Relaxed structures from a DFT study of these cases:
- an O vacancy with added S near the interface of amorphous Al2O3 on amorphous InGaZnO4
- an O vacancy near the interface of amorphous Al2O3 on amorphous InGaZnO4

They can include metastable forms and reference structures, such as a clean host or a free molecule. Learned potentials proposed many of the starting structures, and made any amorphous part.

A periodic cell (Al52Ga20In20O157SZn20, charge +3, net moment 1 μB), relaxed in HSE06:
270
Lattice="11 0 0 0 11 0 0 0 25.6374" pbc="T T T"
O 7.545 9.473 0.211
O 0.222 9.913 0.188
Ga 8.281 3.745 0.293
In 2.562 3.976 0.5
O 5.646 7.205 0.614
Zn 6.923 0.24 0.704
Zn 3.522 0.575 0.68
Ga 5.67 5.327 1.045
O 8.95 5.329 1.042
In 9.375 9.082 1.021
In 10.92 6.14 1.107
In 3.541 7.521 1.074
O 1.367 7.726 1.107
O 5.844 3.253 1.165
O 3.82 5.404 1.316
O 9.085 2.691 1.606
Zn 10.998 2.911 1.622
O 0.369 0.963 1.704
O 3.072 2.223 1.672
O 3.272 9.912 1.69
Zn 1.4 9.665 1.782
O 0.911 4.53 2.158
O 5.799 0.331 2.382
O 8.728 10.608 2.424
O 9.633 7.542 2.488
Ga 5.757 2.16 2.564
O 6.364 5.621 2.831
Zn 8.413 5.819 2.885
Ga 10.295 0.328 3.029
O 4.259 7.747 3.076
O 0.342 9.754 3.448
Ga 2.846 2.077 3.463
Zn 8.84 2.918 3.495
In 4.19 9.927 3.542
O 7.119 2.166 3.822
O 1.06 6.746 3.762
O 4.592 2.74 3.906
Zn 4.973 4.747 3.939
Ga 10.711 7.986 3.915
Ga 1.338 4.91 3.964
In 7.311 10.959 4.089
O 9.33 4.608 4.23
O 1.555 3.051 4.251
Zn 2.881 7.149 4.298
In 5.998 7.394 4.253
O 2.905 0.501 4.438
O 10.054 1.481 4.442
O 5.945 9.457 4.489
O 3.202 5.204 4.6
O 7.871 6.959 4.971
Zn 1.446 10.151 5.027
O 2.915 8.913 5.11
O 8.673 10.088 5.428
Ga 5.853 2.538 5.455
O 6.208 4.364 5.51
Zn 0.184 2.917 5.604
O 10.61 8.173 5.711
In 8.295 5.084 5.922
O 6.702 1.006 5.961
O 0.894 4.926 5.964
O 5.007 6.932 6.095
In 9.674 0.561 6.404
Zn 3.008 1.002 6.488
In 2.84 4.152 6.451
In 8.617 8.272 6.491
O 4.305 2.495 6.603
Zn 0.309 6.617 6.68
O 0.647 10.763 6.671
In 3.868 8.426 6.899
O 1.661 2.448 7.025
O 9.828 2.612 7.02
O 4.21 10.562 7.242
Zn 5.689 5.48 7.286
O 9.402 6.402 7.332
O 1.737 7.817 7.58
In 6.462 10.909 7.655
O 7.507 4.462 7.767
O 7.096 8.903 7.786
Ga 0.775 9.395 7.881
O 4.083 4.591 8.105
O 8.502 0.5 8.179
In 8.16 2.621 8.529
Ga 4.505 2.748 8.546
In 0.318 2.907 8.59
O 6.165 1.934 8.688
O 10.145 9.219 8.765
Zn 8.604 5.599 8.958
O 4.215 8.496 8.988
Ga 3.938 10.435 9.111
O 5.996 6.239 9.179
O 2.021 9.923 9.233
O 3.459 1.32 9.362
O 9.613 3.885 9.573
Zn 2.35 7.899 9.572
In 6.299 8.252 9.598
O 10.942 1.26 9.788
O 1.823 3.716 9.782
O 5.759 10.441 9.778
In 9.389 10.965 10.037
Zn 1.658 0.551 10.11
Ga 4.743 5.33 10.139
O 8.389 7.087 10.248
Ga 9.996 8.01 10.187
O 0.574 7.125 10.261
O 4.622 3.494 10.409
Zn 6.226 1.29 10.589
O 8.174 1.611 10.634
O 3.228 6.426 10.608
In 1.364 5.373 10.911
Ga 3.001 2.83 11.024
O 9.815 9.397 11.458
In 9.45 3.036 11.577
O 2.145 1.376 11.757
O 3.243 9.214 11.845
O 5.42 5.938 11.902
Zn 7.546 6.273 11.912
Ga 4.218 7.487 11.941
O 5.845 8.507 11.97
O 0.124 4.241 12.107
O 5.176 1.126 12.19
O 8.031 4.431 12.296
Zn 4.879 10.259 12.317
O 2.707 4.171 12.429
O 10.115 1.325 12.819
Ga 0.924 1.04 13.066
O 8.238 7.681 13.241
Ga 9.811 8.74 13.216
Zn 4.282 4.98 13.264
Ga 2.176 8.855 13.348
Al 1.235 3.927 13.434
O 3.276 7.208 13.495
O 0.483 7.86 13.558
Ga 5.765 1.875 13.715
O 5.592 3.694 13.796
Ga 6.659 8.447 13.778
Al 7.346 3.999 13.86
O 1.321 10.489 13.895
O 7.609 2.184 13.982
O 6.249 10.209 14.067
O 1.29 2.396 14.229
S 9.768 4.093 14.45
O 9.804 5.656 14.45
In 9.109 0.874 14.664
O 9.512 9.811 14.675
O 1.272 5.056 14.76
O 7.28 5.439 14.953
Al 0.6 6.728 14.984
O 3.148 9.232 15.014
O 5.687 7.586 15.207
O 4.136 5.664 15.254
Al 3.712 7.542 15.321
O 5.178 1.373 15.427
Al 1.902 10.311 15.639
Al 6.119 10.877 15.69
Al 5.769 5.669 15.848
Al 8.708 6.36 15.842
O 2.921 3.368 15.944
O 2.087 6.955 15.946
Al 1.359 2.366 16.023
Al 2.607 5.132 15.977
O 10.414 2.12 16.094
O 10.334 7.221 16.109
O 7.774 0.225 16.246
O 8.122 8.088 16.229
O 2.154 0.88 16.337
Al 9.807 8.913 16.297
O 0.449 9.682 16.434
Al 4.468 2.684 16.474
O 5.592 4.048 16.746
O 5.522 9.683 16.792
Al 9.384 3.287 16.937
Al 6.492 8.13 16.923
O 8.772 4.965 17.046
O 7.764 2.671 17.31
O 4.061 7.626 17.313
O 6.554 6.278 17.392
Al 7.092 4.316 17.641
O 2.723 10.07 17.731
Al 7.766 1.003 17.834
O 2.479 5.184 17.764
Al 4.221 9.269 17.883
O 4.154 1.873 17.996
O 1.298 2.608 17.971
Al 0.977 9.525 18.121
Al 2.558 0.921 18.187
Al 2.719 6.872 18.235
O 1.306 7.859 18.548
O 10.107 9.026 18.472
O 9.97 3.3 18.599
O 6.354 0.427 18.669
O 9.301 0.711 18.678
Al 1.289 4.285 18.706
O 6.763 8.441 18.694
O 0.852 0.197 18.839
O 0.052 5.531 18.816
Al 10.812 1.76 18.871
Al 7.176 6.723 19.139
O 8.925 6.703 19.248
Al 10.66 7.286 19.18
O 7.412 4.675 19.341
Al 9.374 4.915 19.29
Al 5.017 1.433 19.541
O 4.546 9.285 19.646
Al 9.449 10.21 19.643
Al 6.347 9.89 19.831
O 3.428 6.697 19.89
O 3.24 0.784 19.951
O 1.955 4.178 20.35
O 5.921 6.336 20.339
O 0.473 1.895 20.52
O 5.913 2.748 20.462
O 7.969 10.167 20.507
Al 1.011 0.146 20.743
Al 4.833 7.709 20.73
Al 6.101 4.576 20.813
O 2.01 9.656 20.793
O 5.516 0.295 20.919
O 0.053 7.374 20.919
O 9.743 4.648 20.992
Al 3.718 10.331 21.014
O 10.441 10.352 21.044
Al 2.96 5.479 21.067
O 6.212 8.731 21.425
Al 1.336 2.99 21.532
O 4.356 4.55 21.663
Al 1.589 8.116 21.725
Al 6.554 1.624 21.831
Al 0.02 5.75 21.842
O 3.612 8.275 21.966
O 1.807 6.283 22.123
Al 7.563 9.603 22.145
O 8.211 2.329 22.241
O 7.139 4.839 22.305
Al 8.803 4.17 22.422
O 1.015 0.39 22.534
O 2.69 2.417 22.536
O 0.488 4.011 22.639
O 3.835 10.885 22.791
Al 4.127 3.349 22.948
Al 10.579 10.212 22.856
O 6.973 0.093 23.01
O 9.04 9.065 22.968
O 5.573 2.354 23.145
O 9.754 5.927 23.099
O 0.715 8.795 23.23
Al 2.457 0.817 23.332
O 4.992 6.47 23.548
Al 4.123 7.946 23.616
Al 6.534 5.774 23.698
Al 9.25 7.455 23.757
Al 5.335 10.852 23.755
Al 8.668 1.705 23.854
O 9.978 0.53 24.138
O 9.301 3.526 24.17
O 7.548 7.172 24.171
O 5.354 9.139 24.221
Al 0.084 3.936 24.321
O 4.046 3.479 24.704
O 2.817 8.094 24.762
O 2.115 0.53 24.985
Al 5.703 2.649 25.033
Al 1.017 8.392 24.984
O 6.664 4.622 25.08
O 7.492 1.965 25.179
O 0.99 5.143 25.195
O 10.242 7.662 25.214
Al 6.53 8.229 25.178
O 5.187 0.812 25.255
O 0.558 2.577 25.323
Al 0.401 0.751 25.478

A periodic cell (Al52Ga20In20O157SZn20, charge +2), relaxed in HSE06:
270
Lattice="11 0 0 0 11 0 0 0 25.6374" pbc="T T T"
O 7.529 9.454 0.221
O 0.218 9.899 0.205
Ga 8.279 3.725 0.289
In 2.554 3.961 0.493
Zn 6.893 0.222 0.679
Zn 3.507 0.562 0.678
O 5.659 7.196 0.659
O 8.953 5.308 1.046
In 9.364 9.068 1.026
Ga 5.665 5.309 1.052
In 10.915 6.124 1.1
In 3.542 7.503 1.084
O 1.36 7.709 1.122
O 5.809 3.227 1.164
O 3.815 5.387 1.318
O 9.075 2.673 1.608
Zn 10.99 2.899 1.617
O 0.366 0.954 1.708
O 3.058 2.208 1.67
O 3.275 9.896 1.691
Zn 1.403 9.65 1.786
O 0.903 4.518 2.159
O 5.801 0.308 2.381
O 8.741 10.58 2.446
O 9.631 7.523 2.497
Ga 5.762 2.137 2.563
O 6.371 5.594 2.841
Zn 8.42 5.797 2.885
Ga 10.305 0.311 3.037
O 4.269 7.731 3.084
Ga 2.849 2.061 3.461
Zn 8.842 2.899 3.499
O 0.351 9.737 3.452
In 4.208 9.913 3.535
O 7.123 2.143 3.821
O 1.076 6.736 3.769
O 4.597 2.72 3.905
Ga 10.719 7.968 3.913
Zn 4.984 4.724 3.951
Ga 1.347 4.898 3.959
In 7.328 10.938 4.098
O 1.563 3.039 4.25
O 9.33 4.589 4.234
Zn 2.897 7.134 4.314
In 6.013 7.375 4.255
O 2.915 0.483 4.432
O 10.061 1.465 4.45
O 5.96 9.438 4.487
O 3.211 5.188 4.596
O 7.884 6.952 4.989
Zn 1.466 10.126 5.02
O 2.943 8.903 5.114
Ga 5.854 2.512 5.457
O 6.219 4.336 5.516
O 8.69 10.078 5.451
Zn 0.185 2.907 5.602
O 10.63 8.161 5.71
In 8.3 5.073 5.927
O 6.696 0.974 5.954
O 0.898 4.912 5.953
O 5.025 6.918 6.097
In 9.704 0.543 6.426
In 2.841 4.129 6.442
Zn 2.997 0.977 6.493
In 8.648 8.263 6.517
O 4.304 2.463 6.596
Zn 0.334 6.606 6.676
O 0.685 10.751 6.667
In 3.903 8.424 6.903
O 1.659 2.428 7.013
O 9.833 2.598 7.024
Zn 5.694 5.471 7.305
O 9.431 6.382 7.333
O 4.212 10.555 7.266
O 1.775 7.806 7.562
In 6.471 10.899 7.664
O 7.52 4.46 7.775
O 7.104 8.887 7.793
Ga 0.806 9.381 7.876
O 4.083 4.578 8.07
O 8.508 0.487 8.189
In 8.177 2.616 8.538
Ga 4.519 2.751 8.529
In 0.332 2.883 8.599
O 6.179 1.929 8.662
O 10.152 9.183 8.698
Zn 8.653 5.567 8.96
O 4.247 8.487 8.994
Ga 3.957 10.421 9.143
O 6.001 6.225 9.197
O 2.04 9.889 9.248
O 3.483 1.317 9.398
Zn 2.384 7.861 9.548
O 9.626 3.859 9.588
In 6.33 8.239 9.612
O 10.974 1.185 9.71
O 1.866 3.692 9.738
O 5.783 10.447 9.785
In 9.385 10.974 10.05
Ga 10.024 7.987 10.126
Zn 1.666 0.496 10.159
Ga 4.788 5.323 10.208
O 0.594 7.082 10.194
O 8.417 7.065 10.229
O 4.669 3.484 10.379
Zn 6.232 1.319 10.573
O 8.183 1.639 10.636
O 3.263 6.435 10.637
In 1.405 5.343 10.875
Ga 3.04 2.781 10.989
O 9.822 9.382 11.386
In 9.453 3.035 11.65
O 2.138 1.368 11.768
O 3.358 9.275 11.832
O 5.451 5.935 11.938
Zn 7.59 6.285 11.912
Ga 4.282 7.513 11.95
O 5.939 8.493 11.942
O 0.144 4.214 12.043
O 5.234 1.162 12.199
Zn 5.005 10.279 12.339
O 2.757 4.114 12.357
O 8.168 4.506 12.422
O 10.109 1.288 12.795
Ga 0.923 1.079 13.102
O 8.307 7.659 13.239
Ga 9.86 8.763 13.15
Zn 4.223 5.018 13.327
Ga 2.291 8.98 13.337
Al 1.253 3.965 13.371
O 0.59 7.965 13.403
O 3.377 7.295 13.523
Ga 5.805 1.938 13.72
O 5.614 3.759 13.793
Ga 6.727 8.43 13.79
Al 7.366 4.039 13.895
O 1.369 10.539 13.924
O 7.654 2.26 14.005
O 6.251 10.181 14.062
O 1.182 2.473 14.232
O 1.577 5.32 14.381
O 9.486 9.829 14.587
In 9.164 0.953 14.737
S 10.074 4.383 14.796
Al 0.807 6.855 14.802
O 7.361 5.43 15.018
O 3.179 9.271 15.042
O 5.761 7.587 15.223
O 4.153 5.699 15.319
O 5.18 1.39 15.391
Al 3.757 7.572 15.368
O 10.308 7.174 15.65
Al 1.923 10.345 15.698
Al 6.104 10.884 15.683
O 2.905 3.4 15.887
Al 2.547 5.143 15.946
Al 5.797 5.671 15.897
Al 8.775 6.248 15.901
O 2.09 7.007 15.988
Al 1.217 2.459 16.054
O 0.121 4.134 16.147
Al 9.815 8.864 16.096
O 7.75 0.229 16.231
O 2.099 0.957 16.303
O 10.343 1.8 16.279
O 8.204 8.022 16.316
Al 4.441 2.715 16.433
O 0.432 9.603 16.399
O 5.648 4.023 16.737
O 5.526 9.682 16.794
Al 9.581 3.338 16.932
Al 6.537 8.139 16.95
O 8.781 5.015 17.242
O 7.906 2.702 17.334
O 4.044 7.642 17.319
O 6.525 6.303 17.432
O 2.691 10.101 17.648
Al 7.134 4.268 17.68
O 2.377 5.178 17.741
Al 7.814 1.024 17.812
O 4.171 1.886 17.945
Al 4.189 9.289 17.867
O 1.35 2.55 18.023
Al 2.526 0.996 18.146
Al 0.927 9.52 18.109
Al 2.668 6.861 18.202
O 10.138 3.365 18.644
O 1.306 7.889 18.593
O 10.124 9.025 18.558
O 6.384 0.459 18.661
Al 1.12 4.279 18.66
O 6.745 8.461 18.718
O 9.284 0.722 18.755
O 0.842 0.159 18.859
Al 10.825 1.724 18.853
O 0.012 5.643 18.876
Al 7.143 6.736 19.171
Al 9.349 4.978 19.276
Al 10.629 7.354 19.279
O 7.375 4.677 19.383
O 8.876 6.76 19.362
Al 5.025 1.458 19.491
O 4.511 9.309 19.637
Al 9.429 10.213 19.679
Al 6.331 9.909 19.826
O 3.255 0.823 19.895
O 3.406 6.685 19.854
O 1.876 4.178 20.31
O 5.89 6.353 20.373
O 0.449 1.849 20.536
O 5.892 2.757 20.461
O 7.943 10.157 20.534
Al 4.776 7.716 20.712
Al 0.969 0.119 20.767
Al 6.077 4.585 20.816
O 5.497 0.313 20.897
O 2.039 9.683 20.853
O 9.71 4.662 20.99
Al 2.913 5.458 21.011
O 0.035 7.414 21.003
Al 3.721 10.42 20.967
O 10.416 10.322 21.087
O 6.149 8.751 21.44
Al 1.308 2.982 21.501
O 4.316 4.552 21.647
Al 6.529 1.627 21.822
Al 0.001 5.739 21.837
Al 1.607 8.105 21.759
O 3.571 8.162 21.995
O 1.782 6.238 22.111
O 8.192 2.312 22.245
Al 7.531 9.583 22.154
O 7.12 4.823 22.319
Al 8.789 4.151 22.411
O 2.668 2.405 22.517
O 0.979 0.377 22.568
O 0.449 3.973 22.631
O 3.822 10.879 22.775
Al 4.099 3.35 22.933
Al 10.56 10.188 22.883
O 6.942 0.081 23.013
O 9.009 9.047 22.993
O 5.556 2.365 23.14
O 9.753 5.9 23.126
Al 2.438 0.808 23.326
O 0.711 8.785 23.264
Al 4.111 7.889 23.632
Al 6.536 5.744 23.719
O 4.983 6.418 23.652
Al 5.309 10.815 23.748
Al 9.244 7.434 23.763
Al 8.646 1.685 23.856
O 9.948 0.508 24.168
O 9.28 3.502 24.178
O 7.542 7.148 24.187
O 5.334 9.105 24.229
Al 0.066 3.92 24.311
O 4.024 3.461 24.697
O 2.811 8.07 24.784
O 2.107 0.521 24.985
Al 5.68 2.63 25.024
Al 1.012 8.378 25.002
O 6.669 4.6 25.104
O 5.164 0.79 25.242
O 7.468 1.942 25.183
O 0.98 5.123 25.192
O 10.23 7.649 25.228
Al 6.517 8.202 25.186
O 0.542 2.564 25.324
Al 0.389 0.739 25.477

A periodic cell (Al52Ga20In20O157SZn20, charge +1, net moment 1 μB), relaxed in HSE06:
270
Lattice="11 0 0 0 11 0 0 0 25.6374" pbc="T T T"
O 7.538 9.45 0.237
O 0.236 9.898 0.211
Ga 8.292 3.717 0.288
In 2.562 3.955 0.487
Zn 6.893 0.218 0.681
Zn 3.521 0.564 0.684
O 5.676 7.193 0.673
In 9.377 9.07 1.032
Ga 5.674 5.304 1.058
O 8.958 5.3 1.054
In 10.92 6.121 1.112
In 3.557 7.499 1.093
O 1.372 7.705 1.133
O 5.807 3.225 1.17
O 3.822 5.383 1.318
O 9.078 2.671 1.621
Zn 10.993 2.897 1.618
O 0.371 0.953 1.714
O 3.057 2.209 1.678
O 3.285 9.897 1.701
Zn 1.415 9.648 1.794
O 0.9 4.514 2.173
O 5.808 0.306 2.387
O 9.631 7.519 2.505
O 8.752 10.572 2.465
Ga 5.775 2.134 2.571
O 6.376 5.589 2.852
Zn 8.421 5.789 2.89
Ga 10.316 0.312 3.048
O 4.279 7.728 3.093
Ga 2.853 2.058 3.469
Zn 8.847 2.896 3.513
O 0.357 9.732 3.458
In 4.215 9.913 3.546
O 7.131 2.133 3.831
O 1.078 6.736 3.769
O 4.602 2.714 3.909
Ga 10.718 7.964 3.921
Zn 4.99 4.719 3.964
Ga 1.348 4.898 3.966
In 7.34 10.936 4.115
O 9.322 4.589 4.249
O 1.575 3.039 4.27
Zn 2.899 7.131 4.315
In 6.017 7.372 4.277
O 2.913 0.477 4.434
O 10.068 1.463 4.463
O 5.969 9.435 4.492
O 3.213 5.187 4.596
O 7.885 6.956 5.015
Zn 1.469 10.116 5.027
O 2.948 8.895 5.117
Ga 5.839 2.503 5.473
O 6.217 4.323 5.526
O 8.694 10.085 5.482
Zn 0.176 2.913 5.612
O 10.627 8.155 5.714
O 0.893 4.917 5.95
In 8.291 5.074 5.945
O 6.681 0.965 5.963
O 5.025 6.91 6.115
In 2.832 4.117 6.438
In 9.712 0.548 6.457
Zn 2.971 0.97 6.519
O 4.286 2.448 6.598
In 8.656 8.266 6.55
Zn 0.334 6.607 6.692
O 0.697 10.749 6.673
In 3.895 8.416 6.916
O 1.635 2.433 7.024
O 9.812 2.61 7.028
Zn 5.681 5.47 7.346
O 4.198 10.545 7.265
O 9.435 6.374 7.351
O 1.772 7.81 7.57
In 6.466 10.894 7.677
O 7.501 4.478 7.793
O 7.09 8.877 7.805
Ga 0.804 9.387 7.897
O 4.064 4.566 8.059
O 8.494 0.493 8.207
Ga 4.491 2.753 8.544
In 8.154 2.624 8.553
In 0.313 2.897 8.619
O 6.159 1.94 8.674
O 10.135 9.174 8.679
Zn 8.646 5.569 8.986
O 4.24 8.49 9.003
Ga 3.951 10.423 9.145
O 5.973 6.219 9.242
O 2.032 9.884 9.269
O 3.468 1.306 9.382
O 10.98 1.144 9.64
O 9.601 3.855 9.596
Zn 2.379 7.866 9.566
In 6.314 8.241 9.636
O 1.854 3.707 9.743
O 5.781 10.45 9.779
Ga 10.005 7.998 10.126
In 9.373 10.998 10.081
Zn 1.67 0.51 10.166
O 0.574 7.091 10.192
O 8.394 7.085 10.232
Ga 4.784 5.328 10.289
O 4.634 3.489 10.396
Zn 6.209 1.315 10.588
O 8.162 1.649 10.645
O 3.247 6.449 10.656
In 1.396 5.361 10.893
Ga 3.005 2.821 11.03
O 9.8 9.392 11.385
In 9.392 3.061 11.695
O 2.124 1.386 11.772
Zn 7.532 6.334 11.928
O 3.342 9.281 11.869
O 0.116 4.208 12.007
O 5.405 5.942 11.999
Ga 4.254 7.517 11.999
O 5.919 8.491 11.965
O 5.211 1.157 12.21
O 8.02 4.512 12.333
O 2.708 4.148 12.379
Zn 4.987 10.277 12.4
O 10.11 1.308 12.779
Ga 0.921 1.116 13.129
Ga 9.835 8.788 13.162
O 8.28 7.681 13.253
Al 1.171 3.997 13.389
Zn 4.15 5.018 13.437
O 0.56 7.986 13.411
Ga 2.257 8.986 13.364
O 3.324 7.288 13.552
Ga 5.788 1.955 13.722
O 5.587 3.768 13.815
Ga 6.699 8.425 13.847
O 7.637 2.266 13.948
Al 7.353 4.07 13.906
O 1.359 10.566 13.935
O 6.236 10.182 14.091
O 1.176 2.513 14.25
O 1.506 5.345 14.378
S 9.794 4.428 14.553
O 9.478 9.88 14.578
In 9.172 1.027 14.749
Al 0.761 6.866 14.821
O 7.26 5.489 15.014
O 3.123 9.253 15.074
O 5.693 7.606 15.25
O 5.205 1.402 15.404
O 4.069 5.696 15.386
Al 3.683 7.546 15.411
O 10.25 7.213 15.62
Al 1.895 10.366 15.714
Al 6.128 10.907 15.71
Al 8.717 6.29 15.844
O 2.958 3.39 15.893
Al 5.724 5.676 15.947
Al 2.381 5.089 16.035
O 2.013 6.994 16.041
Al 1.274 2.501 16.095
Al 9.78 8.903 16.083
O 7.78 0.26 16.237
O 10.403 1.902 16.22
O 2.112 0.966 16.314
O 8.151 8.078 16.274
O 0.401 9.627 16.416
Al 4.474 2.725 16.454
O 0.534 4.177 16.537
O 5.681 4.024 16.766
O 5.522 9.72 16.824
Al 9.759 3.49 16.858
Al 6.502 8.155 16.959
O 8.823 5.087 17.202
O 8.017 2.752 17.267
O 4.027 7.673 17.335
O 6.52 6.331 17.441
Al 7.209 4.274 17.643
O 2.675 10.116 17.673
Al 7.869 1.096 17.802
O 2.518 5.191 17.837
Al 4.177 9.316 17.881
O 4.206 1.867 17.951
O 1.414 2.466 18.143
Al 0.913 9.526 18.125
Al 2.545 0.997 18.174
Al 2.683 6.878 18.246
Al 1.086 4.291 18.494
O 10.166 3.392 18.643
O 1.319 7.913 18.633
O 10.115 9.026 18.575
O 6.444 0.506 18.669
O 6.758 8.476 18.724
O 9.315 0.753 18.761
O 0.824 0.13 18.921
Al 10.856 1.752 18.897
O 0.022 5.681 18.882
Al 7.157 6.745 19.166
Al 9.38 4.992 19.288
Al 10.633 7.368 19.3
O 7.403 4.679 19.359
O 8.881 6.77 19.399
Al 5.056 1.464 19.492
O 4.534 9.329 19.647
Al 9.455 10.241 19.684
Al 6.361 9.93 19.817
O 3.29 0.82 19.913
O 3.428 6.733 19.895
O 1.835 4.209 20.279
O 5.915 6.359 20.379
O 5.914 2.767 20.469
O 7.965 10.173 20.539
O 0.424 1.834 20.601
Al 4.801 7.727 20.729
Al 0.964 0.11 20.8
Al 6.097 4.592 20.799
O 5.533 0.321 20.905
O 2.054 9.689 20.888
O 9.725 4.663 21.002
Al 2.908 5.448 20.974
O 0.047 7.417 21.026
Al 3.737 10.419 20.981
O 10.414 10.307 21.12
Al 1.317 3.013 21.468
O 6.174 8.759 21.454
O 4.322 4.554 21.631
Al 6.545 1.637 21.82
Al 0.031 5.733 21.835
Al 1.629 8.1 21.766
O 3.602 8.196 22.016
O 1.814 6.242 22.115
Al 7.556 9.593 22.154
O 8.206 2.314 22.251
O 7.134 4.822 22.319
Al 8.804 4.149 22.414
O 2.67 2.409 22.504
O 0.987 0.346 22.609
O 0.475 3.982 22.639
O 3.845 10.898 22.787
Al 4.104 3.351 22.915
Al 10.572 10.17 22.905
O 6.973 0.089 23.033
O 9.017 9.042 23.018
O 5.567 2.37 23.141
O 9.782 5.891 23.142
Al 2.449 0.82 23.328
O 0.719 8.762 23.283
Al 4.129 7.897 23.644
Al 6.55 5.74 23.719
O 5.002 6.426 23.672
Al 9.265 7.424 23.77
Al 5.331 10.82 23.752
Al 8.644 1.669 23.857
O 9.95 0.502 24.191
O 9.29 3.498 24.185
O 7.563 7.134 24.203
O 5.351 9.112 24.247
Al 0.074 3.929 24.31
O 4.028 3.46 24.688
O 2.83 8.072 24.801
O 2.125 0.539 24.994
Al 5.687 2.638 25.022
Al 1.028 8.369 25.013
O 6.674 4.591 25.107
O 5.178 0.794 25.249
O 7.476 1.945 25.192
O 0.988 5.124 25.206
O 10.239 7.645 25.247
Al 6.533 8.194 25.192
O 0.55 2.571 25.331
Al 0.401 0.741 25.475
